Relaxed point defects in Er2CN3Br (Cmmm)

Each is one defect in a periodic cell, named by the atoms that it adds and removes. Nearby atoms may have rearranged, and its site needn't be the most stable one. Unless it was free, the lattice is the bulk crystal's, which may come from another functional.

N in place of one Er atom (Br10C10Er19N31, charge -3, atomic moments summing to 0.8 μB), loosely relaxed in r2SCAN:
70
Lattice="9.1134 0 3.6808 -4.5567 6.4971 7.3616 -4.5567 -6.4971 7.3616" pbc="T T T"
N 3.231 0.002 2.177
Er -2.025 0.001 3.588
Er 7.117 0.001 3.588
Er 1.937 0.001 3.718
N -3.188 0.001 5.432
Er 4.527 -1.675 5.469
Br -0.017 -1.63 5.55
N 5.944 0.001 5.454
Br -0.016 1.629 5.549
Er 4.528 1.678 5.467
N 3.12 0.001 5.581
N 1.608 -4.203 7.285
C 2.322 -3.216 7.33
N 6.055 -2.281 7.329
Er -2.112 0 7.325
N 6.056 2.282 7.328
C 2.323 3.216 7.331
N -1.432 3.893 7.349
N 1.608 4.203 7.285
N -1.433 -3.895 7.352
C 6.796 -3.256 7.403
C -2.318 -3.08 7.358
N -3.187 -2.188 7.362
N 3.043 -2.221 7.37
Er 1.984 0.001 7.413
N -3.188 2.188 7.362
N 3.044 2.22 7.371
C -2.318 3.079 7.356
C 6.797 3.257 7.402
Er -0.102 -4.887 9.071
Br 4.513 -4.83 9.142
Br 4.513 4.833 9.141
Er -0.105 4.887 9.069
Er -4.63 -1.696 9.239
Er 4.522 -1.699 9.209
Br -0.01 -1.64 9.212
N -3.236 -0.001 9.171
Br -0.011 1.641 9.212
Er -4.63 1.696 9.24
Er 4.523 1.702 9.206
Br -4.641 -4.82 9.274
N 3.12 0.001 9.27
Br -4.639 4.82 9.273
N 1.492 -4.237 10.974
C 2.221 -3.253 11.025
C -2.32 -3.221 11.045
N -3.08 -2.254 11.002
Er -2.04 0.001 10.962
N -3.08 2.255 11.003
C -2.32 3.221 11.044
C 2.22 3.254 11.025
N 1.49 4.238 10.973
N -1.564 -4.178 11.089
N 2.95 -2.262 11.076
Er 1.975 0.001 11.13
N 2.949 2.264 11.076
N -1.564 4.179 11.087
N -6.13 -2.265 11.159
N -6.131 2.266 11.16
N -3.115 0 12.766
Br -0.019 1.662 12.849
Br -0.016 -1.66 12.851
Er -4.534 -1.762 12.956
N 3.056 -0.001 13.008
Er -4.531 1.767 12.958
N -5.932 0 13.163
N -5.163 0.001 14.258
Er -2.035 0 14.651
Er 2.069 -0.001 15.006
N -3.115 -0.001 16.487

Br in place of one C atom (Br11C9Er20N30, charge -3), relaxed in r2SCAN:
70
Lattice="9.1134 0 3.6808 -4.5567 6.4971 7.3616 -4.5567 -6.4971 7.3616" pbc="T T T"
N 3.149 -0.137 1.973
Er -1.994 0.024 3.605
Er 1.985 -0.041 3.716
Er 7.119 -0.024 3.661
N -3.16 0.121 5.343
Er 4.548 -1.695 5.529
Br 0.049 -1.626 5.46
N 3.148 0.005 5.523
N 5.952 -0.023 5.478
Br -0.003 1.663 5.494
Er 4.555 1.677 5.473
N 6.026 2.278 7.248
Br -2.283 -3.258 7.343
C 2.392 -3.271 7.334
N 6.091 -2.267 7.327
N 2.998 -2.195 7.311
N -3.631 -1.71 7.329
Er -2.213 -0.127 7.339
Er 1.984 0.004 7.34
N -3.059 2.286 7.342
N 3.026 2.269 7.291
C -2.284 3.241 7.341
C 2.256 3.223 7.316
N -1.51 4.195 7.339
N 1.485 4.174 7.342
N -0.937 -4.801 7.353
N 1.797 -4.328 7.353
Er 4.538 -1.587 9.136
Er 4.553 1.757 9.137
Br -4.614 -4.889 9.22
Er 0.005 -4.926 9.228
Br 4.523 -4.917 9.157
Er -4.576 -1.599 9.203
Br 0.021 -1.596 9.206
N 3.117 0.101 9.165
Er -4.562 1.745 9.221
Br 0.009 1.681 9.208
Er -0.004 4.724 9.226
Br -4.566 4.813 9.186
Br 4.535 4.8 9.157
N -3.161 0.106 9.328
N -1.544 -4.247 11.034
C -2.287 -3.271 11.015
C 2.155 -3.246 11.031
N -6.129 -2.299 10.984
N -3.028 -2.295 11.004
N 2.75 -2.19 11.013
Er 2.003 0.044 10.998
N -6.096 2.278 11.04
N 3.059 2.308 11.022
C 2.289 3.258 11.048
N 1.548 -4.322 11.053
Er -1.985 0 11.061
N -2.995 2.28 11.06
C -2.239 3.238 11.092
N -1.48 4.201 11.114
N 1.519 4.213 11.074
N -5.961 -0.122 12.716
Er -4.563 -1.762 12.821
N 3.115 0.084 12.844
Er -4.548 1.584 12.84
Br 0.021 1.646 12.846
Br -0.03 -1.664 12.882
N -3.128 -0.1 12.879
C 2.229 -3.257 14.631
Er -2.016 -0.061 14.726
Er 1.976 -0.016 14.666
Er -6.912 0.111 14.704
C 2.276 3.254 14.709
N -3.128 -0.119 16.562

Br in place of one C atom (Br11C9Er20N30, charge -2, atomic moments summing to 0.8 μB), relaxed in r2SCAN:
70
Lattice="9.1134 0 3.6808 -4.5567 6.4971 7.3616 -4.5567 -6.4971 7.3616" pbc="T T T"
N 3.161 -0.101 1.942
Er -2.011 0.027 3.626
C -2.279 -3.239 3.69
Er 1.993 -0.039 3.7
Er 7.115 -0.01 3.681
N -3.169 0.132 5.387
Br -0.013 -1.653 5.547
Er 4.546 -1.695 5.532
N 3.139 0.001 5.528
N 5.943 -0.015 5.492
Br -0.004 1.65 5.527
Er 4.546 1.685 5.49
N -1.046 -4.745 7.338
N 3.017 -2.208 7.342
N -3.467 -1.766 7.317
Er -2.143 -0.036 7.326
N 3.021 2.271 7.313
N 6.031 2.298 7.273
C 2.263 3.235 7.334
C -2.28 3.257 7.349
N -1.504 4.209 7.346
N 1.748 -4.305 7.377
C 2.38 -3.265 7.361
N 6.093 -2.26 7.355
Er 1.99 0.007 7.354
N -3.055 2.304 7.351
N 1.504 4.196 7.356
Br -2.275 -3.261 7.726
Er 0.034 -4.89 9.222
Br 4.59 -4.86 9.231
Er -4.576 -1.616 9.195
Er 4.541 -1.594 9.157
N 3.129 0.093 9.186
Er -4.559 1.747 9.222
Br 0.005 1.694 9.213
Er 4.545 1.77 9.154
Er 0.008 4.746 9.226
Br -4.556 4.815 9.222
Br 4.551 4.84 9.182
Br -4.664 -4.915 9.286
Br 0.095 -1.569 9.279
N -3.155 0.095 9.294
N -1.537 -4.242 11.042
C -2.277 -3.264 11.029
C 2.197 -3.241 11.049
N -6.104 -2.29 10.984
N -3.018 -2.286 11.011
N 2.843 -2.209 11.041
Er -1.984 0 11.049
Er 2.003 0.043 11.012
N 3.047 2.312 11.037
N 1.543 -4.288 11.058
N -6.097 2.279 11.058
N -2.999 2.279 11.064
C -2.249 3.245 11.087
C 2.284 3.269 11.057
N -1.496 4.213 11.099
N 1.52 4.229 11.075
N -5.943 -0.119 12.742
Er -4.544 -1.76 12.834
Er -4.533 1.598 12.843
Br -0.017 -1.656 12.907
N -3.118 -0.079 12.887
N 3.135 0.07 12.853
Br 0.015 1.651 12.876
C 2.243 -3.244 14.645
Er -1.995 -0.04 14.726
Er 1.994 -0.016 14.678
Er -6.956 0.051 14.69
N -3.121 -0.081 16.564

Er in place of one N atom (Br10C10Er21N29, charge -2, atomic moments summing to 1.5 μB), relaxed in r2SCAN:
70
Lattice="9.1134 0 3.6808 -4.5567 6.4971 7.3616 -4.5567 -6.4971 7.3616" pbc="T T T"
N 3.16 -0.055 1.943
Er -2.02 -0.025 3.718
Er 2.006 0.045 3.73
Er 7.108 0.013 3.666
Br 0.086 -1.563 5.336
Er 4.544 -1.646 5.512
N -3.147 -0.064 5.547
N 5.976 0.029 5.54
N 3.162 0.063 5.546
Er 4.58 1.723 5.53
Br 0.034 1.703 5.688
N 1.456 -4.171 7.319
C 2.155 -3.166 7.287
N 2.877 -2.171 7.264
N 6.072 -2.248 7.277
Er 1.958 0.119 7.347
N 1.586 4.269 7.35
N -1.649 -4.506 7.363
Er -3.801 -3.864 7.354
C -1.647 -3.177 7.369
Er -2.079 -0.88 7.361
N 3.074 2.319 7.384
N 6.053 2.261 7.422
N -3.133 2.434 7.365
C -2.264 3.282 7.371
C 2.33 3.295 7.367
C 6.759 3.266 7.422
N -1.403 4.171 7.378
Br 4.421 -4.693 8.629
Er -0.072 -4.813 9.15
Er 4.432 -1.582 9.081
N -3.13 -0.039 9.181
N 3.111 0.095 9.2
Er -4.486 1.711 9.174
Br 0.053 1.731 9.241
Er 4.626 1.705 9.25
Er 0.032 4.791 9.224
Br -4.558 4.912 9.17
Br 4.539 4.934 9.188
Er -4.652 -1.579 9.306
Br 0.13 -1.558 9.392
Br -4.653 -4.725 9.758
N 1.515 -4.293 11.035
N -1.52 -4.185 11.047
C 2.31 -3.353 11.038
N 3.072 -2.38 11.041
Er -2.013 0.041 11.017
Er 1.985 0.112 11.024
N -6.092 2.31 11.018
N -3.029 2.285 11.005
C -2.28 3.259 11.042
C -2.26 -3.205 11.072
N -6.195 -2.24 11.091
N -3.003 -2.23 11.096
N 3.039 2.325 11.051
C 2.293 3.296 11.057
N -1.534 4.23 11.083
N 1.542 4.267 11.063
Br -0.025 1.675 12.72
N -5.975 -0.04 12.795
Er -4.541 -1.701 12.875
Br 0.022 -1.638 12.924
N -3.182 0.032 12.859
N 3.117 0.081 12.866
Er -4.644 1.698 12.904
Er -7.01 -0.172 14.737
Er -2.054 0.012 14.686
Er 1.97 0.038 14.71
C 2.271 3.282 14.667
N -3.158 0.019 16.524

Er in place of one N atom (Br10C10Er21N29, charge -4), relaxed in r2SCAN:
70
Lattice="9.1134 0 3.6808 -4.5567 6.4971 7.3616 -4.5567 -6.4971 7.3616" pbc="T T T"
N 3.155 -0.076 1.982
Er 7.098 0.046 3.637
Er -2.014 -0.02 3.708
Er 2.004 0.046 3.737
Br 0.101 -1.552 5.313
Er 4.557 -1.613 5.503
N -3.124 -0.079 5.539
N 5.986 0.046 5.534
N 3.175 0.077 5.537
Er 4.591 1.719 5.53
Br 0.054 1.71 5.72
N 6.112 -2.237 7.235
N 2.852 -2.146 7.238
N 1.447 -4.155 7.311
C 2.14 -3.149 7.269
N -1.701 -4.62 7.362
Er -3.794 -3.892 7.389
C -1.662 -3.231 7.367
Er -2.051 -1.016 7.362
Er 1.994 0.117 7.356
N 6.066 2.247 7.43
N 3.072 2.315 7.393
N -3.166 2.455 7.365
C -2.266 3.271 7.375
C 2.348 3.307 7.373
C 6.758 3.262 7.424
N -1.375 4.126 7.384
N 1.619 4.292 7.351
Br 4.415 -4.618 8.612
Er 4.485 -1.599 9.037
Er -0.167 -4.784 9.116
N -3.117 -0.049 9.189
N 3.14 0.08 9.21
Er -4.477 1.687 9.175
Er 4.645 1.667 9.249
Er 0.038 4.819 9.231
Br -4.558 4.9 9.167
Br 4.531 4.942 9.168
Er -4.626 -1.586 9.316
Br 0.077 1.738 9.255
Br 0.141 -1.545 9.399
Br -4.649 -4.698 9.818
N 1.516 -4.282 11.032
C 2.298 -3.329 11.046
Er -2.031 0.058 11.032
Er 2.014 0.072 11.021
N -6.103 2.288 11.001
N -3.028 2.283 10.987
C -2.281 3.256 11.042
N -1.543 -4.176 11.057
C -2.271 -3.189 11.091
N 3.039 -2.342 11.058
N -6.206 -2.239 11.084
N -2.998 -2.204 11.136
N 3.035 2.309 11.055
C 2.307 3.292 11.053
N -1.531 4.223 11.104
N 1.572 4.275 11.05
Br -0.014 1.666 12.71
N -5.994 -0.067 12.758
Er -4.543 -1.677 12.891
Br 0.01 -1.643 12.918
N -3.207 0.069 12.869
N 3.125 0.066 12.873
Er -4.757 1.73 12.954
C 2.286 3.277 14.64
Er -7.013 -0.186 14.735
Er 1.959 0.022 14.702
Er -2.074 0.062 14.685
N -3.183 0.053 16.494

Er in place of one N atom (Br10C10Er21N29, charge +3, atomic moments summing to 0.7 μB), relaxed in r2SCAN:
70
Lattice="9.1134 0 3.6808 -4.5567 6.4971 7.3616 -4.5567 -6.4971 7.3616" pbc="T T T"
Er 6.944 0.106 3.547
Er -2.007 0.066 3.624
Er 1.846 0.633 4.106
Br 0.145 -1.565 5.159
N 5.945 0.103 5.443
Er 4.611 -1.62 5.546
N -3.072 -0.027 5.479
Er 4.644 1.821 5.526
N 3.167 0.124 5.573
Br -0.103 1.792 5.687
N -2.977 2.244 7.236
N 1.562 -4.167 7.283
C 2.322 -3.193 7.292
N -2.937 -2.343 7.344
N 6.118 -2.283 7.307
N 3.067 -2.225 7.32
Er -1.997 0.106 7.344
N 6.132 2.3 7.342
N 1.541 4.234 7.335
N -1.549 -4.378 7.448
C -2.252 -3.347 7.396
N 3.08 2.321 7.388
C 2.319 3.27 7.359
Er 2.077 0.034 7.487
N -1.861 4.361 7.877
C -2.661 3.248 7.978
Br -5.233 4.939 8.883
Br 0.06 -1.604 9.022
Er 0.131 -4.509 9.115
Er -4.505 1.627 9.097
Er 0.18 4.576 9.147
Br 4.538 4.891 9.1
Br -4.506 -4.844 9.246
Br 4.504 -4.834 9.233
Er -4.52 -1.722 9.178
Er 4.65 -1.707 9.186
N -3.099 -0.035 9.217
N 3.253 -0.006 9.222
Br 0.086 1.597 9.213
Er 4.672 1.722 9.216
Er -2.979 4.421 9.888
N 1.561 -4.159 10.938
N -1.391 -4.116 10.922
N 1.579 4.251 10.914
C -6.787 -3.225 11.023
C -2.193 -3.169 10.98
C 2.346 -3.207 10.987
N -6.034 -2.256 11.017
N 3.114 -2.264 11.023
Er -1.982 -0.064 11.047
Er 2.055 -0.001 11.015
N -6.007 2.298 10.996
N 3.002 2.253 11.001
C 2.279 3.235 10.952
C -6.789 3.251 10.997
N -3.005 -2.271 11.062
N -2.892 2.225 11.159
N -1.142 3.904 11.189
C -1.905 2.942 11.319
Br 0.025 -1.666 12.786
N -6.013 -0.026 12.841
N 3.197 -0.036 12.83
Er -4.598 -1.701 12.887
N -3.203 -0.017 12.856
Er -4.6 1.676 12.863
Br 0.063 1.571 13.001
Er -7.255 -0.013 14.474
Er 2.013 -0.02 14.599
Er -2.085 0.024 14.668
N -3.504 0.052 16.448

Er in place of one Br atom (Br9C10Er21N30, charge +3, atomic moments summing to 0.6 μB), relaxed in r2SCAN:
70
Lattice="9.1134 0 3.6808 -4.5567 6.4971 7.3616 -4.5567 -6.4971 7.3616" pbc="T T T"
N 3.137 -0.022 1.83
Er 7.168 -0.364 3.486
Er 2.054 -0.044 3.68
Er -1.898 -0.372 3.855
Br -0.036 1.603 5.215
Er 4.519 -1.794 5.538
N -3.12 -0.045 5.527
N 3.278 -0.045 5.544
N 6.393 0.337 5.525
Er 4.407 1.751 5.524
Br 0.079 -1.703 5.573
N 6.042 -2.334 7.34
N -3.004 2.266 7.299
C -2.254 3.24 7.296
C 2.26 3.204 7.342
N -1.508 4.215 7.295
N 1.532 4.188 7.327
N 1.567 -4.268 7.394
N -1.515 -4.235 7.358
C -2.25 -3.253 7.39
C 2.311 -3.295 7.387
N -2.985 -2.263 7.403
N 3.06 -2.316 7.372
Er 2.056 -0.06 7.42
Er -1.928 0.038 7.368
N 2.995 2.213 7.358
N 6.014 2.424 7.364
Br 0.053 1.657 9.146
Br 4.58 4.814 9.141
Er -0.016 -4.83 9.183
Er 4.577 -1.741 9.243
Br 0.032 -1.635 9.194
Er -4.367 -1.537 9.199
N 3.186 -0.047 9.236
N -3.035 0.102 9.203
Er 4.581 1.66 9.201
Er -4.475 1.768 9.191
Er -0.053 4.747 9.161
Br -4.465 4.912 9.195
Br 4.492 -4.878 9.551
C 2.194 -3.117 10.94
N -1.557 -4.254 11.046
N 1.448 -4.094 11.023
C -2.274 -3.253 11.012
N -6.01 -2.273 10.957
N -2.984 -2.253 10.996
N -6.053 2.281 11.037
N 3.053 2.276 11.025
N 3.075 -2.279 11.13
Er -1.924 0.039 11.068
Er 2.043 0.041 11.067
N -3.002 2.277 11.066
C -2.25 3.241 11.071
C 2.267 3.207 11.066
N -1.494 4.213 11.081
N 1.481 4.161 11.104
N -5.93 -0.008 12.833
Er 2.963 -4.362 12.878
Er -4.506 -1.697 12.857
Br 0.019 -1.632 12.867
N -3.114 -0.008 12.867
N 3.239 0.062 12.87
Er -4.521 1.687 12.888
Br 0.016 1.645 12.958
Er -7.072 -0.017 14.672
Er -2.001 -0.035 14.692
Er 2.064 0.042 14.672
C 2.273 3.208 14.709
C 2.216 -3.105 14.816
N -3.174 -0.064 16.543

Er in place of one Br atom (Br9C10Er21N30, charge +1, atomic moments summing to 0.6 μB), loosely relaxed in r2SCAN:
70
Lattice="9.1134 0 3.6808 -4.5567 6.4971 7.3616 -4.5567 -6.4971 7.3616" pbc="T T T"
N 3.188 0.013 1.848
Er 7.144 -0.214 3.56
Er 2.047 -0.052 3.672
Er -2.04 -0.254 3.831
C -2.339 3.311 3.842
Br -0.034 1.604 5.233
Er 4.604 -1.686 5.531
N 3.181 -0.036 5.529
N 6.118 0.139 5.541
Er 4.425 1.701 5.493
Br 0.027 -1.679 5.553
N -3.215 -0.08 5.576
N 1.588 -4.257 7.348
C 2.328 -3.277 7.344
N 3.07 -2.298 7.308
N -3.025 2.301 7.295
C 2.279 3.195 7.342
C -2.262 3.264 7.31
N -1.5 4.229 7.325
N 1.559 4.186 7.317
N -1.48 -4.248 7.369
C -2.213 -3.261 7.405
N -2.937 -2.27 7.428
N 6.056 -2.335 7.371
Er 2.007 -0.081 7.409
Er -1.97 0.029 7.361
N 3.005 2.2 7.367
N 6.061 2.307 7.403
Br 0.033 1.67 9.102
Br 4.623 -4.925 9.207
Er 0.107 -4.775 9.227
Br -0.058 -1.592 9.189
Er -4.39 -1.53 9.211
N -3.055 0.147 9.199
Er 4.509 1.618 9.228
Er -4.507 1.785 9.205
Er -0.008 4.771 9.166
Br 4.56 4.789 9.193
Br -4.495 4.953 9.223
Er 4.423 -1.831 9.319
N 3.097 -0.083 9.255
C 2.358 -3.127 10.571
N -1.559 -4.235 11.029
C -2.282 -3.244 11.01
N -6.073 -2.29 11.037
N -3.005 -2.249 11.003
Er -1.92 0.073 11.04
N 1.582 -4.162 11.065
Er 2.036 -0.112 11.129
N 3.025 2.244 11.053
N -6.039 2.281 11.067
N -2.994 2.307 11.073
C -6.825 3.218 11.058
C 2.276 3.21 11.055
C -2.231 3.267 11.064
N -1.468 4.23 11.054
N 1.526 4.189 11.06
N 3.236 -2.436 11.355
Er 2.887 -4.139 12.749
Er -4.49 -1.696 12.874
Br 0.042 -1.678 12.892
N -5.901 -0.01 12.87
N -3.095 -0.003 12.858
N 3.225 0.064 12.932
Br 0.047 1.637 12.856
Er -4.503 1.702 12.899
Er -7.054 0.016 14.712
Er -1.953 -0.022 14.689
Er 2.046 0.052 14.745
N -3.126 -0.049 16.51

C in place of one N atom (Br10C11Er20N29, charge -1), loosely relaxed in r2SCAN:
70
Lattice="9.1134 0 3.6808 -4.5567 6.4971 7.3616 -4.5567 -6.4971 7.3616" pbc="T T T"
N 3.145 -0.018 1.87
Er -2.006 0.007 3.667
Er 1.997 -0.008 3.693
Er 7.086 0.007 3.661
Er 4.558 -1.693 5.529
Br 0.029 -1.643 5.507
N -3.137 0.027 5.485
N 3.148 0.001 5.519
N 5.963 0.002 5.509
Br 0.005 1.655 5.527
Er 4.556 1.693 5.511
N 6.095 -2.27 7.345
N 6.079 2.281 7.335
N -1.471 -4.292 7.361
N 1.563 -4.23 7.368
C -2.242 -3.283 7.359
C 2.299 -3.25 7.364
C -3.026 -2.275 7.358
N 3.037 -2.266 7.359
Er -2.029 -0.084 7.362
Er 2.033 -0.01 7.375
N -3.044 2.293 7.36
N 3.028 2.272 7.358
C 2.277 3.244 7.36
C -2.282 3.255 7.358
N -1.52 4.221 7.358
N 1.527 4.216 7.361
Br -4.577 -4.86 9.217
Br 4.541 -4.866 9.188
Er -0.034 -4.788 9.181
Er -4.521 -1.707 9.18
Er 4.597 -1.701 9.209
Br 0.027 -1.646 9.217
N -3.147 0.028 9.239
N 3.169 0.016 9.213
Er -4.55 1.708 9.206
Br 0.009 1.659 9.204
Er 4.573 1.703 9.195
Br -4.559 4.846 9.19
Er -0.013 4.784 9.198
Br 4.552 4.846 9.199
N -1.541 -4.225 11.041
N 1.51 -4.241 11.035
C 2.243 -3.251 11.037
C -2.281 -3.246 11.043
N -6.086 -2.276 11.032
N 2.972 -2.268 11.039
Er 2.022 -0.005 11.037
N -6.09 2.271 11.044
N 3.022 2.286 11.04
C -6.832 3.249 11.038
C 2.272 3.257 11.04
N 1.52 4.23 11.04
N -3.021 -2.266 11.053
Er -2.01 0.015 11.06
N -3.027 2.285 11.061
C -2.274 3.253 11.058
N -1.52 4.224 11.056
Er -4.569 -1.702 12.882
Br -0.007 -1.647 12.888
N -5.977 -0.014 12.859
N -3.164 -0.002 12.897
N 3.164 0.007 12.869
Br 0.005 1.648 12.874
Er -4.587 1.706 12.903
C 2.276 -3.245 14.705
Er -2.031 0.001 14.731
Er 2.022 -0.011 14.699
Er -7.077 0.064 14.726
N -3.181 -0.007 16.553

C in place of one Br atom (Br9C11Er20N30, charge +1), relaxed in r2SCAN:
70
Lattice="9.1134 0 3.6808 -4.5567 6.4971 7.3616 -4.5567 -6.4971 7.3616" pbc="T T T"
N 3.131 0.013 1.839
Er 7.19 -0.06 3.384
C -2.236 -3.22 3.7
Er 2.128 -0.041 3.733
Er -1.899 -0.092 3.973
Br 0.057 1.623 5.401
Er 4.7 -1.676 5.534
N 3.364 0.023 5.543
N 6.301 0.14 5.523
C 7.438 0.797 5.525
Er 4.588 1.811 5.521
Br 0.063 -1.666 5.564
N -3.169 -0.008 5.688
N -1.53 -4.243 7.344
N 1.576 -4.189 7.309
C 2.34 -3.229 7.322
N 3.108 -2.265 7.331
N 3.028 2.265 7.331
C 2.278 3.241 7.318
N -1.498 4.235 7.322
N 1.534 4.215 7.301
C -2.291 -3.278 7.403
N 6.139 -2.232 7.397
Er 2.103 -0.001 7.357
N -3.005 2.298 7.398
N 6.008 2.32 7.44
C 6.805 3.25 7.377
C -2.253 3.265 7.361
N -3.05 -2.315 7.455
Er -1.985 0.013 7.477
Er -0.007 -4.776 9.161
Er -4.582 -1.663 9.211
Br 0.006 -1.626 9.187
N -3.169 0.028 9.243
N 3.155 -0.006 9.216
Er -4.538 1.736 9.214
Br 0.027 1.677 9.182
Er 4.571 1.698 9.231
Er -0.008 4.806 9.153
Br 4.562 4.845 9.165
Br -4.418 4.989 9.232
Br 4.583 -4.841 9.3
Er 4.548 -1.708 9.26
N 1.446 -4.172 10.959
C -2.291 -3.264 11.024
C 2.245 -3.243 11.022
N -6.089 -2.294 11.002
N -3.042 -2.293 10.989
Er -1.981 0.017 11.026
Er 2.007 0.012 11.043
N -6.057 2.3 11.043
N -2.974 2.314 11.046
N 3.046 2.306 11.05
C 2.318 3.289 11.034
N 1.587 4.283 11.021
N -1.538 -4.235 11.068
N 3.025 -2.292 11.081
C -2.21 3.272 11.076
N -1.438 4.233 11.107
Er -4.547 -1.707 12.837
N -5.946 -0.001 12.844
N -3.153 0.002 12.821
Br -0.003 -1.63 12.858
N 3.152 0.04 12.874
Er -4.539 1.706 12.868
Br 0.046 1.681 12.899
Er -1.999 0.015 14.612
Er -7.069 -0.031 14.677
Er 2.014 0.005 14.703
N -3.192 0.017 16.394

C in place of one Br atom (Br9C11Er20N30, charge +3), relaxed in r2SCAN:
70
Lattice="9.1134 0 3.6808 -4.5567 6.4971 7.3616 -4.5567 -6.4971 7.3616" pbc="T T T"
N 3.198 0.009 1.849
Er 7.273 -0.067 3.217
C -2.242 -3.166 3.679
Er 2.164 -0.042 3.718
Er -1.827 -0.084 4.149
Br 0.102 1.637 5.381
Er 4.572 -1.812 5.542
N 6.213 0.022 5.527
C 7.083 0.838 5.526
Er 4.472 1.908 5.526
Br 0.09 -1.659 5.59
N 3.427 0.022 5.552
N -3.129 -0.022 5.71
N 1.571 -4.215 7.308
C 2.324 -3.252 7.336
N 3.036 2.274 7.349
C 2.278 3.249 7.323
N -1.49 4.232 7.327
N 1.532 4.216 7.287
N -1.516 -4.242 7.355
C -2.28 -3.277 7.414
N 3.086 -2.28 7.354
N 6.145 -2.162 7.379
Er 2.118 -0.005 7.381
N 6.076 2.227 7.436
N -3.012 2.304 7.41
C 6.823 3.21 7.377
C -2.254 3.267 7.369
N -3.044 -2.318 7.466
Er -1.967 0 7.549
Er 0.011 4.777 9.148
Br 4.601 4.834 9.139
Er 0.014 -4.772 9.152
Er -4.59 -1.653 9.208
Br 0.023 -1.635 9.21
N 3.199 -0.001 9.221
Er -4.559 1.744 9.21
Br 0.039 1.665 9.182
Br -4.427 5.176 9.23
Br 4.626 -4.836 9.317
Er 4.561 -1.724 9.271
N -3.187 0.034 9.254
Er 4.584 1.711 9.258
N 1.523 -4.266 10.978
C -2.292 -3.256 11.006
C 2.268 -3.282 11.02
N -6.104 -2.316 10.993
N -3.05 -2.299 10.972
Er -1.987 0.019 11.022
Er 2.007 0.024 11.033
N -6.083 2.342 11.029
N -3.012 2.321 11.024
N 3.033 2.345 11.045
N -1.525 -4.224 11.055
N 3.015 -2.31 11.069
C -2.24 3.268 11.055
C 2.319 3.338 11.053
N -1.456 4.222 11.094
N 1.597 4.344 11.055
Er -4.562 -1.709 12.825
N -5.945 0.001 12.823
N -3.167 0.002 12.803
Br -0.007 -1.617 12.852
N 3.14 0.046 12.864
Er -4.557 1.712 12.852
Br 0.019 1.667 12.905
Er -1.985 0.002 14.538
Er -7.022 -0.031 14.679
Er 2.006 0.02 14.693
N -3.139 -0.012 16.383

C in place of one Br atom (Br9C11Er20N30, charge -3), relaxed in r2SCAN:
70
Lattice="9.1134 0 3.6808 -4.5567 6.4971 7.3616 -4.5567 -6.4971 7.3616" pbc="T T T"
C -0.004 0.887 1.837
N 3.174 0.033 1.863
Er -1.805 0.188 3.451
Er 1.791 0.203 3.485
Er 7.318 0.208 3.868
Br -0.004 -1.625 5.527
Er 4.532 -1.647 5.471
N -3.097 0.015 5.48
N 3.106 0.034 5.489
N 5.933 0.032 5.49
Er 4.509 1.696 5.499
Br 0 1.705 5.612
C 2.277 -3.234 7.33
N -3.03 -2.267 7.327
N 3.024 -2.261 7.31
N 6.068 -2.312 7.278
Er -2.007 -0.003 7.316
Er 2.011 0.008 7.305
N -2.994 2.225 7.345
N 6.052 2.313 7.333
N -1.5 -4.185 7.384
N 1.529 -4.208 7.353
C -2.28 -3.238 7.369
N 3.018 2.293 7.365
C -2.258 3.215 7.395
C 2.27 3.267 7.389
N -1.516 4.185 7.436
N 1.523 4.241 7.409
Br 4.551 -4.788 9.109
Er 4.632 -1.664 9.135
Er 0.042 -4.8 9.219
Er -4.558 -1.794 9.199
Br 0.02 -1.667 9.213
N -3.145 -0.07 9.196
N 3.178 -0.012 9.156
Er -4.559 1.631 9.197
Br 0.004 1.617 9.231
Er 4.602 1.679 9.181
Br -4.556 4.447 9.2
Er 0.02 4.851 9.245
Br 4.556 4.871 9.19
N -1.525 -4.168 11.034
N 1.52 -4.164 11.047
C -2.314 -3.228 11.044
C 2.31 -3.225 11.037
N 3.071 -2.262 10.997
Er 2.048 -0.017 11.013
N -6.124 2.225 11.049
N 3.014 2.207 11.004
C -2.272 3.194 11.046
C 2.267 3.193 11.029
N -1.525 4.16 11.026
N 1.518 4.157 11.049
N -6.086 -2.268 11.07
N -3.073 -2.264 11.082
Er -2.053 -0.017 11.067
N -3.017 2.208 11.072
Er -4.637 -1.665 12.944
Br -0.024 -1.668 12.859
N 3.141 -0.072 12.884
N -6.021 0.014 12.917
N -3.186 -0.011 12.922
Br -0.011 1.618 12.852
Er -4.608 1.679 12.896
C 2.276 -3.238 14.71
C 2.254 3.214 14.68
Er -2.018 0.009 14.774
Er 2.002 -0.004 14.762
Er -7.314 0.191 14.946
N -3.111 0.035 16.591
